Relaxed point defects in W2Se13Bi3Al3 (P312)

Each is one defect in a periodic cell, named by the atoms that it adds and removes. Nearby atoms may have rearranged, and its site needn't be the most stable one. Unless it was free, the lattice is the bulk crystal's, which may come from another functional.

One interstitial W atom (Al18Bi18Se78W13, charge +1, atomic moments summing to 1 μB), relaxed in r2SCAN+rVV10:
127
Lattice="9.9943 5.7702 0 0 11.5404 0 0 0 26.6217" pbc="T T T"
W 0.001 -0.001 -0.001
W 1.67 2.882 -0.001
W 4.993 2.882 -0.001
W 0 5.774 -0.001
W 3.332 5.77 -0.001
W 6.663 5.774 -0.001
W 1.662 8.653 0
W 5.002 8.653 -0.001
W 8.325 8.653 -0.001
W 3.332 11.545 -0.001
W 6.663 11.54 -0.001
W 8.333 14.423 -0.001
Se 0 3.847 1.643
Se 6.662 3.847 1.642
Se 3.332 9.618 1.643
Se 1.664 0.961 1.657
Se 3.331 3.848 1.656
Se 1.666 6.731 1.657
Se 4.996 6.731 1.656
Se 8.329 6.731 1.656
Se -0.001 9.617 1.657
Se 6.662 9.618 1.656
Se 4.998 12.502 1.656
Se 8.327 12.502 1.657
Se 6.645 7.651 5.132
Se 3.308 5.749 5.173
Se 3.287 9.54 5.199
Se 9.971 9.589 5.195
Se 6.665 11.501 5.177
Se 3.312 13.415 5.184
Se 9.976 13.412 5.202
Se 6.674 15.344 5.195
Se 9.964 17.229 5.177
Bi 5.532 5.725 6.837
Bi 8.866 7.641 6.829
Bi 5.536 9.571 6.829
Bi 2.21 3.806 6.871
Bi 2.196 7.637 6.912
Bi 2.197 11.489 6.877
Bi 8.866 11.499 6.913
Bi 5.536 13.419 6.874
Bi 8.87 15.334 6.911
Se 1.097 1.917 8.982
Se 4.444 3.844 8.982
Se 7.767 5.758 9.012
Se 4.44 7.685 9.013
Se 7.761 9.593 9.006
Se 4.438 11.523 8.981
Se 1.108 5.729 9.068
Se 1.123 9.627 9.068
Se 7.742 13.443 9.067
Al 3.317 13.433 10.368
Al 6.684 3.892 10.628
Al 3.363 5.808 10.631
Al 9.938 5.754 10.633
Al 6.658 7.685 10.647
Al 3.347 9.561 10.63
Al 9.941 9.601 10.616
Al 6.681 11.486 10.619
Al 9.988 13.448 10.657
Se 2.267 3.766 11.75
Se 5.554 5.77 11.816
Se 2.218 7.682 11.818
Se 8.882 7.687 11.805
Se 5.548 9.613 11.804
Se 8.878 11.524 11.817
Se 2.253 11.596 11.768
Se 5.464 13.464 11.753
Se 8.877 15.378 11.818
W 3.332 1.924 13.308
Se 4.413 3.792 14.848
Se 1.117 5.776 14.814
Se 7.781 5.782 14.8
Se 4.445 7.707 14.797
Se 1.111 9.619 14.801
Se 7.781 9.634 14.799
Se 7.776 13.472 14.81
Se 1.201 1.925 14.863
Se 4.398 11.623 14.866
Al 3.319 5.828 15.985
Al 0.005 7.704 15.969
Al 6.669 7.712 15.96
Al 3.302 9.581 15.988
Al 9.978 9.673 15.998
Al 6.719 11.558 15.998
Al 6.721 15.404 15.985
Al 9.975 17.267 15.987
Al 3.348 1.956 16.248
Se 5.544 5.76 17.547
Se 8.919 7.722 17.55
Se 5.552 9.655 17.548
Se 2.222 3.863 17.635
Se 2.225 7.707 17.605
Se 2.226 11.543 17.634
Se 8.899 11.566 17.61
Se 5.568 13.477 17.634
Se 8.888 15.398 17.604
Bi 1.128 1.962 19.742
Bi 4.464 3.904 19.74
Bi 7.796 5.832 19.703
Bi 4.468 7.744 19.703
Bi 7.786 9.665 19.703
Bi 4.462 11.587 19.746
Bi 1.134 5.823 19.787
Bi 1.127 9.667 19.779
Bi 7.791 13.51 19.789
Se 3.353 1.975 21.433
Se 6.698 3.935 21.419
Se 3.375 5.846 21.438
Se 9.985 5.812 21.441
Se 6.683 7.748 21.415
Se 3.358 9.64 21.424
Se 9.993 9.658 21.419
Se 6.688 11.571 21.444
Se 0.02 7.739 21.484
Se 1.665 0.961 24.963
Se 0 3.847 24.977
Se 3.331 3.848 24.963
Se 6.662 3.846 24.977
Se 1.666 6.731 24.964
Se 4.996 6.732 24.963
Se 8.329 6.731 24.963
Se 0 9.618 24.964
Se 3.331 9.617 24.978
Se 6.662 9.618 24.963
Se 4.997 12.501 24.963
Se 8.327 12.502 24.964

Se in place of one Bi atom (Al18Bi17Se79W12, charge +1), relaxed in r2SCAN+rVV10:
126
Lattice="9.9943 5.7702 0 0 11.5404 0 0 0 26.6217" pbc="T T T"
W 1.678 2.873 0.029
W 0.005 5.768 0.028
W 3.339 5.76 0.032
W 6.67 5.768 0.03
W 1.669 8.646 0.036
W 5.008 8.643 0.034
W 8.331 8.644 0.03
W 0.007 11.533 0.03
W 3.338 11.535 0.037
W 6.669 11.533 0.032
W 4.998 14.415 0.029
W 8.342 14.415 0.029
Se 0.007 3.839 1.665
Se 3.337 3.835 1.689
Se 1.671 6.722 1.687
Se 5.003 6.721 1.687
Se 8.338 6.722 1.688
Se 0.004 9.613 1.688
Se 3.34 9.604 1.683
Se 6.67 9.611 1.686
Se 1.669 12.495 1.688
Se 5.003 12.496 1.689
Se 8.334 12.495 1.686
Se 6.669 15.379 1.664
Se 6.649 7.662 5.043
Se 3.309 5.739 5.053
Se 9.982 9.591 5.093
Se 6.641 11.519 5.062
Se 9.987 13.449 5.064
Se 6.645 15.359 5.086
Se 3.191 9.788 5.243
Se 0.18 11.506 5.244
Se 3.21 13.246 5.246
Bi 5.532 5.751 6.742
Bi 8.864 11.524 6.746
Bi 2.196 3.816 6.791
Bi 2.197 7.672 6.778
Bi 8.872 7.676 6.794
Bi 5.543 9.6 6.773
Bi 5.544 13.422 6.791
Bi 8.879 15.349 6.797
Se 2.212 11.521 6.935
Se 4.281 11.538 8.743
Se 1.172 1.811 8.763
Se 1.176 9.736 8.756
Se 4.44 3.851 8.88
Se 1.079 5.772 8.908
Se 7.766 5.777 8.875
Se 4.44 7.707 8.876
Se 7.777 9.657 8.91
Se 7.775 13.44 8.921
Al 0.01 0.007 10.484
Al 3.316 1.918 10.48
Al 6.65 3.854 10.513
Al 3.34 5.767 10.511
Al 6.653 7.694 10.501
Al 3.323 9.631 10.462
Al 9.957 9.693 10.613
Al 6.761 11.547 10.624
Al 9.952 13.396 10.613
Se 2.213 7.722 11.64
Se 8.902 7.701 11.644
Se 5.536 9.648 11.64
Se 2.219 11.542 11.65
Se 8.905 15.397 11.646
Se 2.212 3.83 11.657
Se 5.552 5.778 11.687
Se 5.531 13.447 11.651
Se 8.895 11.545 11.847
Se 1.111 1.924 14.895
Se 4.441 3.846 14.892
Se 1.116 5.772 14.902
Se 7.776 5.772 14.893
Se 4.441 7.697 14.891
Se 1.11 9.618 14.896
Se 7.771 9.615 14.897
Se 4.441 11.542 14.898
Se 7.771 13.47 14.899
Al 0.002 0.004 16.063
Al 3.332 1.928 16.063
Al 0.002 3.849 16.068
Al 6.662 3.855 16.067
Al 3.339 5.774 16.065
Al 0.001 7.7 16.066
Al 6.662 7.695 16.062
Al 3.332 9.621 16.066
Al 6.662 11.545 16.066
Se 2.22 3.847 17.696
Se 5.554 5.766 17.691
Se 2.227 7.696 17.697
Se 8.887 7.696 17.695
Se 5.55 9.615 17.694
Se 2.223 11.536 17.696
Se 8.885 11.536 17.692
Se 5.556 13.467 17.697
Se 8.881 15.388 17.696
Bi 1.127 1.952 19.808
Bi 4.448 3.877 19.811
Bi 1.123 5.805 19.811
Bi 7.786 5.805 19.812
Bi 4.458 7.721 19.813
Bi 1.118 9.648 19.81
Bi 7.78 9.648 19.811
Bi 4.455 11.574 19.809
Bi 7.789 13.491 19.812
Se 0.01 0.031 21.513
Se 3.345 1.953 21.517
Se 0.011 3.877 21.491
Se 6.674 3.876 21.492
Se 3.341 5.801 21.515
Se 0.013 7.723 21.518
Se 6.677 7.724 21.52
Se 3.343 9.646 21.492
Se 6.673 11.572 21.515
Se 0.006 3.839 25.008
Se 3.337 3.841 24.993
Se 1.674 6.725 24.996
Se 5.001 6.724 24.995
Se 8.336 6.723 24.993
Se 0.009 9.61 24.995
Se 3.338 9.608 25.015
Se 6.667 9.61 24.996
Se 1.673 12.492 24.995
Se 5.001 12.491 24.996
Se 8.332 12.494 24.993
Se 6.669 15.38 25.008

Se in place of one W atom (Al18Bi18Se79W11, charge -2), relaxed in r2SCAN+rVV10:
126
Lattice="9.9943 5.7702 0 0 11.5404 0 0 0 26.6217" pbc="T T T"
W 0.008 5.741 0
W 3.335 5.763 -0.002
W 6.532 5.788 -0.002
W 1.646 8.562 0.001
W 4.974 8.659 0
W 8.224 8.67 -0.001
W 6.68 11.546 0.002
W 3.472 11.572 -0.002
W 8.349 14.348 0.003
W 5.032 14.422 -0.001
Se 0 3.802 1.626
Se 3.289 9.614 1.612
Se 6.704 15.387 1.619
Se 3.377 3.855 1.664
Se 1.663 6.675 1.667
Se 4.935 6.756 1.683
Se 8.12 6.78 1.747
Se 0.006 9.512 1.67
Se 6.619 9.647 1.669
Se 1.831 12.519 1.684
Se 5.067 12.531 1.692
Se 8.349 12.456 1.673
Se 3.321 5.741 5.034
Se 6.655 7.669 5.009
Se 6.652 11.528 5.045
Se 3.324 13.445 5.041
Se 9.993 13.463 4.96
Se 9.986 17.295 5.008
Se 3.334 9.605 5.066
Se 9.986 9.606 5.065
Se 6.648 15.362 5.069
Bi 5.543 5.761 6.741
Bi 2.194 7.669 6.715
Bi 8.87 7.664 6.733
Bi 5.562 9.59 6.748
Bi 2.201 11.525 6.741
Bi 8.888 11.557 6.724
Bi 8.896 15.355 6.718
Bi 2.213 3.822 6.753
Bi 5.538 13.436 6.759
Se 1.112 1.938 8.872
Se 4.443 3.863 8.868
Se 1.108 5.782 8.875
Se 7.777 5.775 8.861
Se 4.433 7.712 8.862
Se 1.112 9.627 8.865
Se 7.788 9.634 8.871
Se 4.438 11.542 8.865
Se 7.761 13.476 8.881
Al 0 -0.001 10.497
Al 3.326 1.926 10.504
Al 6.664 3.846 10.5
Al 3.331 5.775 10.503
Al 0 7.693 10.506
Al 6.67 7.701 10.489
Al 3.334 9.618 10.492
Al 9.992 9.622 10.499
Al 6.667 11.543 10.499
Se 2.222 3.854 11.673
Se 5.556 5.778 11.664
Se 2.225 7.702 11.673
Se 8.888 7.696 11.668
Se 5.555 9.622 11.666
Se 2.222 11.542 11.669
Se 8.885 11.546 11.679
Se 5.546 13.468 11.67
Se 8.885 15.391 11.672
Se 1.111 5.77 14.946
Se 4.446 7.691 14.95
Se 7.772 9.612 14.942
Se 1.11 1.919 14.953
Se 4.44 3.845 14.96
Se 7.777 5.756 14.952
Se 1.11 9.611 14.956
Se 4.441 11.541 14.957
Se 7.772 13.462 14.95
Al 3.327 1.926 16.13
Al -0.001 3.85 16.117
Al 3.328 5.775 16.125
Al -0.001 7.689 16.126
Al 6.67 7.688 16.113
Al 3.333 9.615 16.126
Al 0.004 11.537 16.126
Al 6.668 11.539 16.118
Al 6.664 15.382 16.132
Se 8.881 7.684 17.743
Se 8.884 11.526 17.742
Se 2.208 3.841 17.751
Se 5.56 5.754 17.751
Se 2.233 7.681 17.751
Se 5.552 9.612 17.75
Se 2.225 11.522 17.756
Se 5.568 13.457 17.761
Se 8.887 15.37 17.767
Bi 1.12 1.939 19.875
Bi 4.437 3.87 19.853
Bi 1.098 5.832 19.896
Bi 7.793 5.807 19.886
Bi 4.463 7.714 19.873
Bi 1.105 9.639 19.922
Bi 7.775 9.638 19.875
Bi 4.457 11.57 19.88
Bi 7.808 13.482 19.916
Se 6.655 3.875 21.55
Se 0.009 0.036 21.621
Se 3.343 1.948 21.581
Se 0.012 3.869 21.552
Se 3.339 5.792 21.569
Se 6.672 7.715 21.607
Se 3.358 9.638 21.569
Se 6.669 11.556 21.595
Se 0.009 7.738 21.671
Se 4.934 6.759 24.935
Se 8.116 6.785 24.868
Se 1.834 12.52 24.929
Se 5.068 12.529 24.93
Se 3.378 3.856 24.952
Se 1.661 6.676 24.951
Se 0.005 9.521 24.963
Se 3.289 9.613 25.009
Se 6.619 9.649 24.954
Se 9.992 9.574 24.993
Se 8.347 12.459 24.952
Se 6.709 15.384 25.003
W 1.759 2.901 26.618
Se 9.915 6.513 26.616

Se in place of one W atom (Al18Bi18Se79W11, charge -1, atomic moments summing to 0.8 μB), relaxed in r2SCAN+rVV10:
126
Lattice="9.9943 5.7702 0 0 11.5404 0 0 0 26.6217" pbc="T T T"
W 1.758 2.904 -0.001
W 0.004 5.735 0
W 3.327 5.759 -0.001
W 6.536 5.788 -0.001
Se 9.952 6.53 -0.003
W 1.635 8.557 0
W 4.97 8.661 0
W 8.225 8.677 0
W 6.676 11.529 0
W 3.463 11.574 0
W 8.358 14.345 0.001
W 5.032 14.424 -0.001
Se 0.002 9.519 1.645
Se 3.285 9.615 1.614
Se 9.991 9.573 1.631
Se 6.707 15.384 1.62
Se 3.378 3.855 1.666
Se 1.657 6.669 1.669
Se 4.927 6.755 1.678
Se 8.128 6.775 1.728
Se 6.615 9.64 1.673
Se 8.342 12.448 1.669
Se 1.838 12.531 1.703
Se 5.068 12.528 1.688
Se 3.321 5.747 5.048
Se 6.654 7.672 5.043
Se 6.652 11.522 5.049
Se 3.323 13.443 5.047
Se 9.986 13.449 5.018
Se 9.981 17.292 5.035
Se 3.331 9.598 5.068
Se 9.987 9.6 5.072
Se 6.648 15.368 5.067
Bi 2.203 7.67 6.736
Bi 8.873 7.667 6.746
Bi 2.204 11.52 6.747
Bi 8.88 11.535 6.739
Bi 8.882 15.361 6.729
Bi 2.217 3.826 6.757
Bi 5.539 5.752 6.752
Bi 5.55 9.593 6.755
Bi 5.542 13.443 6.756
Se 1.11 1.934 8.863
Se 4.445 3.859 8.863
Se 1.109 5.777 8.867
Se 7.776 5.772 8.857
Se 4.436 7.707 8.86
Se 1.113 9.626 8.862
Se 7.783 9.63 8.866
Se 4.439 11.543 8.86
Se 7.77 13.476 8.867
Al 3.328 1.926 10.504
Al 3.331 5.772 10.502
Al 0.001 7.693 10.503
Al 6.666 7.7 10.493
Al 3.333 9.618 10.494
Al 9.993 9.623 10.497
Al 0.001 11.539 10.498
Al 6.669 11.544 10.497
Al 6.666 15.386 10.497
Se 2.221 3.852 11.668
Se 5.556 5.776 11.66
Se 2.224 7.699 11.666
Se 8.886 7.697 11.662
Se 5.555 9.624 11.662
Se 2.223 11.544 11.665
Se 8.886 11.546 11.672
Se 5.551 13.468 11.664
Se 8.886 15.39 11.666
Se 1.11 1.922 14.957
Se 4.44 3.846 14.96
Se 1.11 5.771 14.954
Se 7.775 5.764 14.96
Se 4.444 7.693 14.956
Se 1.11 9.614 14.96
Se 7.773 9.614 14.951
Se 4.441 11.543 14.963
Se 7.773 13.463 14.956
Al 0.003 0.001 16.125
Al 3.328 1.929 16.128
Al 0 3.851 16.122
Al 3.329 5.775 16.124
Al 6.667 7.694 16.117
Al 3.332 9.618 16.127
Al 6.667 11.541 16.121
Al 9.993 13.463 16.124
Al 6.662 15.386 16.129
Se 2.213 3.844 17.756
Se 5.558 5.761 17.759
Se 2.228 7.69 17.758
Se 8.884 7.69 17.757
Se 5.55 9.613 17.758
Se 2.221 11.53 17.763
Se 8.884 11.529 17.753
Se 5.564 13.463 17.764
Se 8.886 15.38 17.765
Bi 1.121 1.945 19.872
Bi 4.444 3.872 19.859
Bi 1.114 5.812 19.884
Bi 7.79 5.8 19.874
Bi 4.458 7.719 19.867
Bi 1.118 9.646 19.897
Bi 7.779 9.641 19.868
Bi 4.456 11.568 19.871
Bi 7.798 13.488 19.891
Se 0.011 0.03 21.587
Se 3.343 1.949 21.575
Se 0.008 3.873 21.55
Se 6.664 3.874 21.55
Se 3.342 5.798 21.569
Se 0.017 7.728 21.61
Se 6.675 7.718 21.574
Se 3.354 9.64 21.559
Se 6.675 11.562 21.575
Se 4.926 6.756 24.942
Se 8.127 6.776 24.891
Se 6.615 9.64 24.949
Se 1.84 12.532 24.915
Se 5.068 12.527 24.933
Se 3.378 3.856 24.954
Se 1.657 6.669 24.951
Se 0.003 9.522 24.98
Se 3.285 9.615 25.007
Se 9.99 9.574 24.989
Se 8.342 12.449 24.954
Se 6.708 15.383 25.001

Al in place of one Se atom (Al19Bi18Se77W12, charge +1), loosely relaxed in r2SCAN+rVV10:
126
Lattice="9.9943 5.7702 0 0 11.5404 0 0 0 26.6217" pbc="T T T"
W 1.873 3.292 0.002
W 5.205 3.253 -0.002
W 1.88 9.038 0.002
W 8.55 9.028 -0.001
W 3.566 11.91 0.005
W 6.874 11.913 -0.002
Se 1.859 1.334 1.612
Se 6.87 4.229 1.643
Se 0.206 4.256 1.649
Se 5.198 7.104 1.648
Se 8.523 7.097 1.646
Se 3.551 4.226 1.655
Se 1.878 7.114 1.655
Se 0.209 9.987 1.664
Se 3.555 9.99 1.651
Se 6.88 9.984 1.651
Se 5.224 12.878 1.664
Se 8.531 12.882 1.655
Al 1.057 0.943 4.024
Se 9.781 8.638 4.731
Se 3.221 9.259 5.044
Se 3.012 5.422 5.064
Se 6.432 7.296 5.08
Se 6.581 11.183 5.13
Se 3.295 13.23 5.074
Se 9.819 13.23 5.159
Se 6.518 15.078 5.16
Bi 1.892 11.175 6.451
Bi 5.256 5.432 6.705
Bi 1.934 3.497 6.792
Bi 8.652 7.152 6.794
Bi 2.018 7.398 6.782
Bi 5.421 9.296 6.813
Bi 8.776 11.189 6.765
Bi 8.711 15.369 6.901
Bi 5.5 13.132 6.96
Se 4.061 3.469 8.663
Se 4.058 11.242 8.7
Se 7.799 12.988 8.677
Se 0.825 1.652 8.914
Se 1.065 5.531 8.942
Se 0.932 9.349 8.943
Se 7.425 5.286 8.998
Se 4.341 7.437 9.019
Se 7.556 9.447 8.951
Al 3.142 13.238 10.369
Al 9.903 9.342 10.534
Al 3.221 9.436 10.532
Al 6.736 11.264 10.544
Al 3.131 5.641 10.615
Al 0.015 7.485 10.577
Al 9.896 17.084 10.589
Al 6.405 7.595 10.654
Al 6.636 3.831 10.915
Se 5.487 13.28 11.417
Se 2.145 3.602 11.67
Se 8.691 7.458 11.689
Se 8.889 11.335 11.724
Se 2.14 11.38 11.691
Se 2.139 7.563 11.818
Se 5.392 9.553 11.772
Se 8.864 15.145 11.819
Se 5.334 5.635 11.855
Se 1.046 1.851 14.939
Se 1.068 5.699 14.946
Se 7.721 9.541 14.942
Se 4.391 11.483 14.941
Se 7.714 13.387 14.947
Se 4.392 3.763 14.952
Se 7.716 5.694 14.95
Se 4.386 7.628 14.961
Se 1.062 9.547 14.957
Al 3.284 5.696 16.116
Al 6.612 7.627 16.114
Al 3.286 9.568 16.115
Al 9.943 9.553 16.108
Al 6.608 11.466 16.109
Al 3.266 13.392 16.107
Al 9.941 13.392 16.108
Al 6.613 15.316 16.125
Al 9.94 17.244 16.111
Se 2.174 3.785 17.743
Se 5.512 5.704 17.748
Se 5.506 9.567 17.743
Se 2.188 11.481 17.742
Se 8.85 11.474 17.74
Se 8.836 15.329 17.744
Se 2.178 7.635 17.761
Se 8.84 7.634 17.753
Se 5.517 13.406 17.764
Bi 7.748 13.433 19.847
Bi 1.086 1.896 19.855
Bi 4.404 3.822 19.851
Bi 1.083 5.752 19.854
Bi 7.746 5.751 19.861
Bi 4.416 7.664 19.852
Bi 1.074 9.594 19.855
Bi 7.738 9.596 19.853
Bi 4.415 11.523 19.862
Se 3.297 9.582 21.532
Se 9.959 9.581 21.531
Se 6.629 15.349 21.528
Se 3.305 5.756 21.553
Se 9.965 5.756 21.558
Se 6.64 7.677 21.557
Se 6.637 11.523 21.556
Se 3.305 13.446 21.561
Se 9.976 13.445 21.556
Se 1.872 1.341 24.987
Se 0.213 4.239 24.972
Se 3.542 4.22 24.96
Se 6.872 4.224 24.973
Se 1.878 7.116 24.96
Se 5.196 7.107 24.954
Se 8.534 7.109 24.951
Se 0.212 9.982 24.956
Se 3.549 10 24.975
Se 6.881 9.986 24.964
Se 5.211 12.874 24.959
Se 8.529 12.88 24.959
W 0.184 0.355 26.609
W 3.54 6.144 26.616
W 0.206 6.165 26.617
W 6.864 6.151 26.61
W 5.213 9.024 26.618
W 8.541 14.8 26.619

Al in place of one Se atom (Al19Bi18Se77W12, charge +3), relaxed in r2SCAN+rVV10:
126
Lattice="9.9943 5.7702 0 0 11.5404 0 0 0 26.6217" pbc="T T T"
W 1.668 2.886 0.023
W 4.991 2.887 0.021
W 3.329 5.774 0.023
W 6.66 5.78 0.021
W 9.993 5.775 0.023
W 1.659 8.658 0.022
W 4.999 8.657 0.022
W 8.321 8.657 0.023
W 6.66 11.545 0.022
W 9.991 11.55 0.022
W 3.329 11.55 0.022
W 8.331 14.428 0.022
Se 1.661 0.965 1.679
Se 3.329 3.852 1.678
Se 6.66 3.853 1.661
Se 1.663 6.737 1.677
Se 4.993 6.736 1.679
Se 8.326 6.736 1.678
Se 3.329 9.622 1.662
Se 6.659 9.623 1.678
Se 9.992 9.622 1.663
Se 4.995 12.507 1.678
Se 8.324 12.506 1.678
Se 9.991 15.392 1.679
Se 3.266 1.89 5.131
Se 3.18 5.71 5.115
Se 9.904 5.72 5.126
Se 6.601 7.68 5.114
Se 3.248 9.568 5.147
Se 6.594 11.493 5.14
Se 9.91 13.398 5.131
Se 6.604 15.269 5.134
Se 9.911 9.576 5.152
Bi 5.452 5.7 6.678
Bi 2.134 3.787 6.842
Bi 2.123 7.649 6.834
Bi 8.806 7.648 6.818
Bi 5.477 9.572 6.826
Bi 2.14 11.5 6.814
Bi 8.821 15.322 6.83
Bi 8.802 11.489 6.853
Bi 5.47 13.397 6.851
Se 7.629 5.748 8.891
Se 4.413 7.621 8.899
Se 4.384 3.834 8.957
Se 1.069 5.755 8.985
Se 7.695 9.586 8.985
Se 7.706 13.466 8.983
Se 1.073 1.828 9.129
Se 1.089 9.68 9.078
Se 4.284 11.512 9.119
Al 9.63 5.773 10.356
Al 3.431 9.37 10.377
Al 3.366 2.05 10.518
Al 6.605 3.825 10.603
Al 3.263 5.747 10.608
Al 6.609 7.699 10.623
Al 9.936 9.59 10.621
Al 6.615 11.516 10.618
Al 9.942 13.455 10.598
Se 5.498 5.762 11.743
Se 2.176 3.829 11.8
Se 2.192 7.719 11.759
Se 8.825 7.652 11.775
Se 5.475 9.598 11.779
Se 8.84 11.531 11.766
Se 5.507 13.452 11.796
Se 8.852 15.417 11.758
Al 2.375 11.7 13.112
Se 1.239 1.845 14.817
Se 4.501 3.856 14.834
Se 1.17 5.791 14.798
Se 7.841 5.792 14.821
Se 4.505 7.718 14.817
Se 7.842 9.643 14.794
Se 1.234 9.741 14.781
Se 4.389 11.57 14.815
Se 7.845 13.478 14.802
Al 0.015 3.957 16.041
Al 3.4 5.798 15.97
Al 0.048 7.674 15.999
Al 6.73 7.719 15.971
Al 6.735 15.411 15.974
Al 3.425 1.986 16.101
Al 3.409 9.596 16.07
Al 0.023 11.548 16.071
Al 6.847 11.559 16.051
Se 2.25 3.849 17.581
Se 5.623 5.776 17.625
Se 2.26 7.72 17.567
Se 8.98 7.733 17.567
Se 5.635 9.661 17.566
Se 8.957 11.555 17.621
Se 5.637 13.433 17.58
Se 8.982 15.377 17.567
Se 2.291 11.542 17.669
Bi 4.529 3.888 19.721
Bi 7.862 5.815 19.721
Bi 4.531 7.741 19.723
Bi 1.2 1.956 19.766
Bi 1.192 5.822 19.804
Bi 1.191 9.663 19.779
Bi 7.858 9.669 19.791
Bi 4.524 11.583 19.764
Bi 7.865 13.507 19.809
Se 6.738 3.911 21.419
Se 3.442 5.812 21.427
Se 6.739 7.714 21.425
Se 3.423 9.647 21.441
Se 0.068 0.042 21.458
Se 0.086 3.893 21.456
Se 0.079 7.726 21.493
Se 6.755 11.586 21.475
Se 3.425 13.514 21.452
Se 1.662 0.967 24.987
Se 3.327 3.853 24.987
Se 6.66 3.851 24.998
Se 1.664 6.735 24.987
Se 4.993 6.737 24.987
Se 8.327 6.736 24.987
Se 3.328 9.622 25.001
Se 6.659 9.623 24.987
Se 9.991 9.621 25.003
Se 4.995 12.506 24.987
Se 8.324 12.507 24.988
Se 9.991 15.394 24.987

Al in place of one Se atom (Al19Bi18Se77W12, charge -1), loosely relaxed in r2SCAN+rVV10:
126
Lattice="9.9943 5.7702 0 0 11.5404 0 0 0 26.6217" pbc="T T T"
W 1.67 2.868 0.082
W 0.001 5.766 0.075
W 3.334 5.757 0.074
W 6.667 5.763 0.076
W 1.664 8.642 0.074
W 5.008 8.638 0.075
W 8.328 8.64 0.08
W 0.002 11.526 0.076
W 3.33 11.532 0.08
W 6.664 11.528 0.074
W 4.991 14.409 0.076
W 8.338 14.411 0.073
Se 0 3.841 1.718
Se 3.332 3.836 1.736
Se 1.67 6.719 1.73
Se 4.996 6.718 1.733
Se 8.339 6.714 1.747
Se 0.004 9.61 1.744
Se 3.336 9.602 1.714
Se 6.663 9.609 1.735
Se 5 12.49 1.735
Se 8.326 12.49 1.731
Se 6.665 15.375 1.708
Se 1.654 12.482 1.75
Al 0.015 11.546 4.478
Se 6.468 3.737 5.038
Se 6.575 7.686 5.043
Se 9.99 13.27 4.983
Se 3.309 5.748 5.13
Se 3.367 9.546 5.105
Se 9.953 9.643 5.115
Se 6.63 11.501 5.141
Se 3.344 13.44 5.088
Bi 8.931 15.475 6.198
Bi 8.94 7.491 6.499
Bi 2.016 11.5 6.553
Bi 2.196 3.796 6.812
Bi 5.555 5.728 6.814
Bi 2.165 7.679 6.818
Bi 5.54 9.571 6.827
Bi 8.839 11.515 6.874
Bi 5.515 13.396 6.881
Se 4.391 7.638 8.829
Se 1.117 1.938 8.919
Se 4.418 3.864 8.852
Se 1.108 5.763 8.863
Se 7.759 5.785 8.917
Se 1.126 9.623 8.916
Se 7.774 9.625 8.901
Se 4.449 11.517 8.898
Se 7.786 13.514 8.867
Al 6.655 11.531 10.414
Al 3.283 1.907 10.492
Al 6.702 3.869 10.475
Al 3.334 5.774 10.525
Al 6.709 7.64 10.49
Al 3.264 9.628 10.483
Al 9.986 9.583 10.492
Al 9.986 13.497 10.478
Al 9.992 17.305 10.516
Se 5.531 9.578 11.611
Se 8.885 11.548 11.632
Se 5.543 13.476 11.613
Se 2.221 3.862 11.673
Se 5.545 5.758 11.679
Se 2.21 7.682 11.677
Se 8.894 7.69 11.714
Se 2.215 11.548 11.715
Se 8.885 15.39 11.706
Se 1.114 1.932 14.906
Se 4.444 3.851 14.9
Se 1.109 5.777 14.902
Se 7.774 5.777 14.906
Se 4.443 7.699 14.898
Se 1.112 9.623 14.904
Se 7.773 9.625 14.897
Se 4.446 11.546 14.897
Se 7.773 13.469 14.897
Al 0.004 0.01 16.055
Al 3.337 1.931 16.052
Al 6.665 3.853 16.056
Al 3.333 5.778 16.052
Al 6.663 7.706 16.05
Al 3.337 9.626 16.053
Al 9.993 9.628 16.056
Al 6.665 11.549 16.05
Al 9.993 13.473 16.052
Se 2.224 3.859 17.717
Se 5.556 5.776 17.716
Se 2.229 7.705 17.716
Se 8.891 7.707 17.716
Se 5.553 9.625 17.712
Se 2.228 11.546 17.715
Se 8.888 11.546 17.715
Se 5.56 13.475 17.715
Se 8.884 15.395 17.716
Bi 1.129 1.96 19.815
Bi 4.452 3.885 19.814
Bi 1.125 5.812 19.813
Bi 7.788 5.813 19.815
Bi 4.46 7.729 19.814
Bi 1.121 9.656 19.817
Bi 7.784 9.656 19.817
Bi 4.458 11.583 19.817
Bi 7.792 13.499 19.818
Se 0.015 0.042 21.526
Se 3.348 1.962 21.53
Se 0.015 3.887 21.506
Se 6.679 3.887 21.506
Se 3.345 5.811 21.526
Se 0.016 7.734 21.531
Se 6.68 7.733 21.531
Se 3.347 9.658 21.507
Se 6.677 11.581 21.53
Se 3.328 3.833 25.041
Se 1.668 6.72 25.038
Se 4.999 6.718 25.038
Se 8.332 6.72 25.042
Se 0.003 9.607 25.038
Se 6.667 9.605 25.04
Se 1.665 12.49 25.044
Se 4.995 12.487 25.041
Se 8.328 12.491 25.038
Se 0.002 3.833 25.057
Se 3.334 9.606 25.055
Se 6.663 15.375 25.054
